Relaxed structures from a DFT study of an N vacancy near the interface of SiO2 on GaN(1-100)

They can include metastable forms and reference structures, such as a clean host or a free molecule. Learned potentials proposed many of the starting structures, and made any amorphous part.

A periodic cell (Ga160H8N159O140Si70, charge -1), relaxed in HSE06:
537
Lattice="12.7344 10.3688 0 -12.7344 10.3688 0 -0.7418 0.9081 25.2844" pbc="T T T"
N -1.86 4.673 0.424
N -1.831 15.034 0.434
Ga -1.816 2.708 0.602
N 4.556 4.84 0.639
N -11.266 10.031 0.603
N 4.732 10.015 0.644
Ga -1.789 13.036 0.621
N 4.582 15.232 0.634
Ga 1.392 18.407 0.61
Ga 1.407 2.797 0.695
N -5.028 4.605 0.707
N 1.371 4.743 0.681
Ga -1.853 7.907 0.687
Ga -5.013 8.016 0.714
Ga 7.732 8.018 0.675
Ga 4.516 8.083 0.736
N -1.96 9.851 0.666
N 10.888 9.871 0.666
Ga 1.436 13.168 0.656
N -5.026 14.967 0.706
N 1.39 15.129 0.68
Ga -1.799 18.286 0.667
Ga -8.19 8.059 0.816
Ga 1.182 8.24 0.764
N -8.116 10.013 0.841
Ga -8.145 13.254 0.818
Ga 4.633 13.274 0.808
N -5.054 9.985 0.916
N 7.751 9.99 0.866
Ga 7.761 13.06 0.95
Ga -4.994 13.053 0.95
Ga 2.959 10.704 1.32
Ga -0.197 0.233 1.513
Ga -0.283 5.381 1.504
Ga -0.143 10.376 1.485
N -0.16 12.439 1.54
Ga -3.395 15.712 1.543
Ga -0.252 15.78 1.478
N -0.21 2.18 1.595
Ga -3.407 5.347 1.56
Ga 6.159 5.434 1.644
Ga 2.93 5.538 1.566
N 2.87 7.483 1.632
Ga 2.966 15.84 1.599
N -3.399 17.665 1.62
N -0.182 17.735 1.599
Ga -6.564 5.431 1.661
N -3.441 7.288 1.656
N -0.308 7.281 1.677
N -6.589 7.372 1.702
N 6.138 7.377 1.653
Ga -9.749 10.649 1.699
Ga -3.401 10.568 1.745
Ga 9.373 10.573 1.722
N -3.325 12.513 1.74
N 9.432 12.515 1.747
N -9.753 12.597 1.692
N 3.027 12.668 1.663
N 2.915 17.788 1.677
Ga -6.594 10.638 1.847
Ga 6.164 10.626 1.765
N -6.621 12.576 1.841
N 6.15 12.568 1.832
N 2.952 10.029 3.317
N -0.233 15.119 3.344
Ga -0.221 2.806 3.436
N -3.392 4.76 3.434
N -0.237 4.755 3.387
N 2.96 4.825 3.414
Ga 2.925 8.075 3.446
Ga -0.209 13.134 3.375
N -3.394 15.137 3.421
N 2.97 15.183 3.442
Ga -0.204 18.367 3.429
N -0.202 20.332 3.389
Ga -3.354 2.81 3.534
Ga 2.962 2.868 3.5
Ga -6.586 7.998 3.535
Ga -3.401 7.958 3.486
Ga -0.245 7.987 3.47
Ga 6.142 8.002 3.488
Ga 9.344 7.957 3.456
N -3.405 9.917 3.549
N -0.255 9.941 3.453
N 9.354 9.916 3.522
N -9.772 9.975 3.506
Ga -3.364 13.183 3.526
Ga 2.976 13.214 3.479
N -6.592 15.177 3.489
N 6.151 15.165 3.498
Ga 2.935 18.384 3.505
N -6.597 9.949 3.622
N 6.145 9.951 3.552
Ga -6.59 13.227 3.609
Ga 6.159 13.211 3.601
Ga 1.351 5.434 4.335
Ga 1.366 10.604 4.298
Ga -1.788 15.767 4.337
Ga 1.346 15.779 4.333
N -1.77 2.164 4.429
N 1.365 2.197 4.391
Ga -4.972 5.414 4.397
Ga -1.797 5.404 4.362
Ga 4.53 5.46 4.38
N -1.814 7.347 4.432
N -8.203 7.385 4.434
N -4.99 7.358 4.44
N 1.359 7.383 4.404
N 4.521 7.405 4.395
N 7.748 7.366 4.404
Ga -11.379 10.613 4.379
Ga -1.792 10.583 4.404
Ga 4.506 10.618 4.357
Ga 7.756 10.587 4.425
Ga 10.96 10.579 4.383
N -1.771 12.543 4.406
N 1.369 12.566 4.363
N 4.543 12.572 4.444
Ga -4.975 15.79 4.381
Ga 4.543 15.806 4.401
N -1.782 17.723 4.384
N 1.349 17.737 4.418
Ga -8.203 10.619 4.461
Ga -4.977 10.594 4.464
N 7.78 12.547 4.452
N -8.204 12.575 4.458
N -4.967 12.555 4.453
Ga -1.794 2.821 6.246
Ga 1.362 2.836 6.221
N -4.976 4.778 6.241
N -1.803 4.775 6.219
N 1.362 4.791 6.195
N 4.551 4.802 6.226
Ga 1.37 8.022 6.232
Ga 4.535 8.025 6.233
Ga 7.748 8.006 6.238
N -11.369 9.966 6.221
N 1.378 9.976 6.178
N 4.533 9.976 6.209
N 10.948 9.951 6.226
Ga -1.791 13.192 6.226
Ga 1.362 13.192 6.195
N -1.801 15.149 6.199
N -4.98 15.155 6.228
N 1.36 15.152 6.191
N 4.557 15.16 6.241
Ga -1.784 18.365 6.225
Ga 1.366 18.378 6.249
Ga -8.195 8.015 6.269
Ga -4.985 8.006 6.269
Ga -1.794 8.005 6.253
N -8.196 9.967 6.28
N -4.986 9.959 6.29
N -1.801 9.958 6.251
N 7.751 9.957 6.255
Ga -8.188 13.216 6.269
Ga -4.973 13.201 6.27
Ga 4.55 13.202 6.255
Ga 7.765 13.192 6.269
Ga -0.217 5.426 7.146
Ga 2.947 5.437 7.131
N 6.136 7.381 7.15
Ga -0.198 10.598 7.133
Ga 2.948 10.608 7.127
Ga 6.133 10.603 7.122
Ga 9.353 10.597 7.143
N -0.213 12.555 7.147
N 2.949 12.564 7.137
Ga -6.58 15.799 7.138
Ga -3.383 15.786 7.143
Ga -0.219 15.787 7.14
Ga 2.947 15.794 7.131
N -3.379 17.738 7.146
N -0.213 2.185 7.163
Ga -3.383 5.415 7.16
N -6.596 7.374 7.177
N -3.382 7.367 7.176
N -0.198 7.378 7.203
N 2.951 7.388 7.192
Ga -9.792 10.609 7.165
Ga -6.593 10.607 7.165
Ga -3.381 10.604 7.167
N -9.786 12.565 7.151
N -6.579 12.567 7.165
N -3.381 12.562 7.18
N 6.157 12.561 7.158
N 9.353 12.553 7.187
Ga 6.159 15.791 7.151
N -0.205 17.741 7.202
N 2.946 17.749 7.205
Ga -0.21 20.967 7.156
Ga -0.224 2.834 8.982
N -3.384 4.78 9.006
N -0.221 4.792 8.995
N 2.952 4.796 8.969
Ga -6.597 8.014 9.009
Ga -3.369 8.014 8.995
Ga -0.179 8.016 9.05
Ga 2.955 8.026 9.042
Ga 6.136 8.015 8.986
N -9.783 9.968 8.995
N -6.596 9.965 8.99
N -3.388 9.971 9.001
N -0.202 9.965 8.979
N 2.956 9.971 8.968
N 6.137 9.966 8.956
N 9.348 9.968 8.98
Ga -9.777 13.207 8.968
Ga -6.574 13.211 8.988
Ga -3.393 13.202 9.014
Ga -0.223 13.199 8.968
Ga 2.958 13.202 8.954
Ga 6.162 13.205 8.982
Ga 9.341 13.198 9.02
N -6.57 15.164 8.985
N -3.385 15.153 8.992
N -0.223 15.158 8.988
N 2.952 15.161 8.969
N 6.167 15.159 8.994
Ga -3.37 18.381 8.974
N -0.208 20.33 8.991
Ga -0.185 18.381 9.05
Ga 2.951 18.391 9.056
N 7.757 7.359 9.849
N -1.802 2.198 9.942
N 1.368 2.178 9.866
Ga -4.97 5.403 9.935
Ga 4.555 5.442 9.869
Ga 1.37 5.456 9.906
N -4.976 7.357 9.867
Ga -11.36 10.58 9.935
Ga -8.189 10.594 9.909
Ga -5.002 10.624 9.875
Ga -1.785 10.607 9.898
Ga 1.382 10.58 9.919
Ga 4.547 10.593 9.886
Ga 7.728 10.62 9.853
Ga 10.941 10.606 9.899
N 1.369 12.546 9.854
N -8.172 12.556 9.869
N -4.997 12.582 9.948
N -1.8 12.568 9.933
N 4.563 12.554 9.86
N 7.735 12.577 9.947
Ga -4.97 15.774 9.925
Ga -1.808 15.779 9.942
Ga 1.368 15.82 9.901
Ga 4.554 15.806 9.871
N -1.788 17.734 9.944
Ga -1.805 5.412 9.95
N -8.191 7.389 9.984
N -1.78 7.367 9.953
N 4.547 7.392 9.971
N 1.402 7.401 10.076
N 1.395 17.766 10.078
Ga 1.377 2.873 11.64
Ga -4.963 8.035 11.646
Ga 7.769 8.033 11.632
Ga 1.377 13.239 11.628
N 1.363 4.837 11.72
N 4.559 4.806 11.676
N 1.387 9.935 11.748
N -8.205 9.959 11.73
N -5.016 9.98 11.674
N -1.784 9.955 11.717
N 4.532 9.96 11.709
N 7.717 9.977 11.655
N 10.946 9.952 11.717
Ga -8.183 13.217 11.665
Ga 4.553 13.213 11.657
N 1.362 15.202 11.713
N 4.56 15.17 11.676
Ga -1.793 2.848 11.776
N -4.947 4.775 11.799
N -1.827 4.797 11.807
Ga -8.161 8.023 11.846
Ga -1.774 8.007 11.772
Ga 4.574 8.026 11.833
N -11.351 9.932 11.76
Ga -5.021 13.203 11.806
Ga -1.793 13.217 11.766
Ga 7.712 13.201 11.806
N -4.948 15.146 11.791
N -1.831 15.165 11.799
Ga -1.781 18.373 11.763
Ga 1.412 8.016 12.007
Ga 1.408 18.38 12.009
N -9.784 12.597 12.521
N 2.95 12.594 12.511
N -0.164 2.147 12.616
N -6.484 7.332 12.61
N 6.248 7.333 12.601
N -3.412 7.424 12.647
Ga 6.132 10.545 12.647
Ga -3.407 10.582 12.583
Ga 9.32 10.58 12.574
N -3.396 12.516 12.631
N -0.164 12.518 12.605
N 9.336 12.513 12.633
Ga -6.588 15.746 12.645
Ga 6.145 15.742 12.649
N -3.418 17.79 12.639
Ga 2.986 5.417 12.656
Ga -6.602 10.546 12.664
Ga -0.2 10.549 12.68
Ga -9.776 10.614 12.718
Ga 2.963 10.614 12.702
N -6.643 12.51 12.721
N 6.091 12.506 12.718
Ga -0.214 15.737 12.739
Ga 2.984 15.778 12.652
Ga -0.207 20.914 12.687
Ga -3.393 5.443 12.811
Ga -0.213 5.372 12.75
Ga -3.394 15.809 12.808
N -0.238 7.328 12.913
N -0.246 17.692 12.9
N 3.104 7.378 13.102
N 3.103 17.735 13.107
H -3.366 12.787 13.614
H 9.361 12.776 13.617
O 2.885 14.81 14.149
Si 0.042 2.764 14.245
O 2.889 4.448 14.153
Si 6.372 7.97 14.242
Si -3.514 8.184 14.25
O -6.639 9.534 14.184
O 6.092 9.538 14.17
O -3.568 9.776 14.18
O 9.156 9.775 14.172
H -9.852 10.279 14.201
H 2.899 10.269 14.184
Si 0.04 13.133 14.233
Si -9.836 13.233 14.161
Si 2.895 13.226 14.152
O -0.179 14.712 14.241
O -6.742 14.777 14.175
O 5.984 14.769 14.175
Si -3.521 18.552 14.242
O -0.183 4.342 14.251
Si -6.358 7.965 14.252
O -0.228 9.625 14.259
Si -6.974 13.209 14.325
Si 5.755 13.2 14.323
O -0.233 19.982 14.26
Si -0.583 8.09 14.516
Si -0.59 18.445 14.503
O -3.278 5.064 14.596
O -3.276 15.416 14.592
O 1.512 2.305 14.784
O -8.457 12.725 14.816
O 1.508 12.665 14.769
O 4.271 12.714 14.809
O -7.516 7.074 14.942
O 5.21 7.088 14.937
Si 3.636 7.501 14.885
O -4.901 7.608 14.886
O 7.826 7.608 14.879
O -2.126 7.763 14.936
Si 3.642 17.848 14.886
O -2.134 18.128 14.927
O -1.077 1.935 15.061
O -1.083 12.314 15.051
O -6.059 12.53 15.435
O 6.664 12.527 15.442
O -9.028 8.909 15.69
O 3.699 8.92 15.71
O 0.157 17.755 15.748
O 2.844 6.464 15.829
O 0.162 7.428 15.777
O 2.859 16.814 15.842
Si -3.389 4.731 16.163
Si -3.37 15.098 16.165
O -4.851 4.156 16.499
O -4.822 14.505 16.519
Si -1.38 2.312 16.597
O -2.37 3.552 16.584
Si -1.355 12.688 16.594
O -2.328 13.943 16.603
Si -5.467 13.08 16.828
Si 7.253 13.096 16.829
O -4.496 11.859 17.166
O 8.23 11.884 17.179
O 0.006 2.747 17.283
O -3.141 5.878 17.272
Si 3.895 9.149 17.323
Si -8.813 9.152 17.297
O 0.051 13.086 17.262
O -3.133 16.264 17.256
Si 0.1 7.584 17.4
O -1.959 11.429 17.396
O 10.758 11.416 17.397
Si 0.106 17.956 17.367
Si 2.78 6.404 17.457
Si 2.79 16.778 17.473
O 0.438 19.524 17.57
O 0.416 9.143 17.669
O -9.905 10.294 17.658
O 2.796 10.277 17.696
O 1.241 6.56 17.924
O 1.246 16.948 17.92
O -9.101 7.7 17.965
O 3.612 7.69 17.979
O -7.42 9.598 18.02
O 3.421 5.076 18.106
O 5.28 9.601 18.052
O -6.456 13.34 18.06
O 6.277 13.367 18.067
O -1.251 7.268 18.198
Si -3.361 11.462 18.199
Si 9.36 11.479 18.212
O 3.419 15.461 18.156
O -1.248 17.674 18.175
Si -11.267 9.987 18.478
Si -2.619 6.538 18.645
Si 1.456 9.985 18.557
Si -2.616 16.939 18.624
Si 0.44 2.504 18.816
O -3.66 10.032 18.801
O 9.03 10.066 18.837
Si 0.44 12.882 18.815
O -11.919 11.329 19.038
O 1.675 3.439 19.1
O 0.818 11.347 19.09
O 1.647 13.845 19.131
O -3.787 17.925 19.13
O -3.775 7.529 19.171
Si 3.107 4.057 19.333
O -3.31 12.609 19.337
O 9.453 12.639 19.335
O 4.149 13.182 19.392
Si 3.108 14.401 19.351
Si 5.736 12.95 19.521
Si -6.977 12.952 19.53
O -8.556 13.24 19.453
Si -7.072 9.854 19.612
Si 5.639 9.87 19.639
O -0.787 13.335 19.738
O 1.867 19.393 19.683
O -0.746 2.929 19.803
O 1.869 9.047 19.779
O -6.691 11.404 19.823
O 6.07 11.412 19.817
O -2.304 5.599 19.949
Si -4.125 8.93 19.866
Si 8.567 8.93 19.865
O -2.298 16.015 19.937
O -5.74 9.029 20.077
O 6.955 9.011 20.085
Si -2.127 12.792 20.431
Si -2.115 2.401 20.453
O -8.386 9.56 20.531
O 4.334 9.632 20.585
O -6.278 13.787 20.731
O 6.384 13.805 20.737
O 3.064 4.791 20.757
Si -9.789 8.786 20.84
O 3.143 15.06 20.813
O 3.326 17.609 20.902
O 3.379 7.322 21.041
Si 2.944 8.852 20.953
O -1.803 11.331 20.993
O 10.888 11.287 20.989
O -4.565 5.32 21.182
O 5.472 5.786 21.213
O -3.215 9.124 21.211
O 9.456 9.097 21.225
O -4.563 15.737 21.159
O 5.489 16.208 21.224
Si -2.964 5.081 21.346
Si -2.964 15.483 21.326
O -2.625 3.503 21.505
Si 3.884 5.91 21.545
O -2.641 13.902 21.471
Si -6.024 15.16 21.543
Si 3.892 16.27 21.533
Si 6.688 15.163 21.555
Si -1.959 9.965 21.835
O -0.629 19.364 21.755
Si -1.984 20.271 21.807
O -0.565 9.133 21.887
O -10.638 9.161 22.148
O 2.099 9.233 22.262
O -2.378 5.766 22.723
O -2.377 16.141 22.715
Si 0.615 19.673 22.787
Si 0.647 9.416 22.968
O 3.503 5.733 23.118
O -12.383 10.891 23.099
O 3.493 16.189 23.107
O -6.01 15.038 23.161
O 6.67 15.042 23.174
O 10.617 10.375 23.339
O -2.178 10.455 23.342
O 0.464 10.982 23.405
O 2.913 11.556 23.442
O -4.536 11.026 23.822
O 8.326 11.022 23.803
O 5.614 11.165 23.757
O -4.467 6.576 23.944
O -7.31 11.071 23.898
O -10.094 11.266 23.859
O -4.45 16.951 23.97
Si -2.864 6.449 24.124
O -7.096 6.825 24.138
O 5.634 6.787 24.13
Si -2.846 16.805 24.128
O 0.567 18.818 24.149
Si 1.494 11.922 24.212
O 0.955 13.444 24.247
Si -5.842 5.842 24.263
O 0.56 8.549 24.316
Si -3.012 11.385 24.323
Si 9.84 11.377 24.301
Si -11.626 11.663 24.269
Si -5.826 16.203 24.261
O -2.526 2.563 24.381
O 0.801 2.853 24.378
Si 4.042 6.59 24.369
O -2.316 7.91 24.398
H 7.043 8.716 24.446
Si 4.218 11.756 24.357
O -2.683 12.951 24.381
Si 4.048 17.008 24.375
O -2.28 18.26 24.399
O -9.243 8.119 24.523
O 3.481 8.065 24.484
H -5.698 8.726 24.485
Si 6.997 11.567 24.515
Si -8.698 11.674 24.52
Si -5.875 11.529 24.555
O -8.652 13.266 24.565
O 4.309 13.339 24.567
O -5.784 13.101 24.672
O 7.178 13.13 24.664
H 0.633 6.007 25.008
H 0.678 16.366 24.998
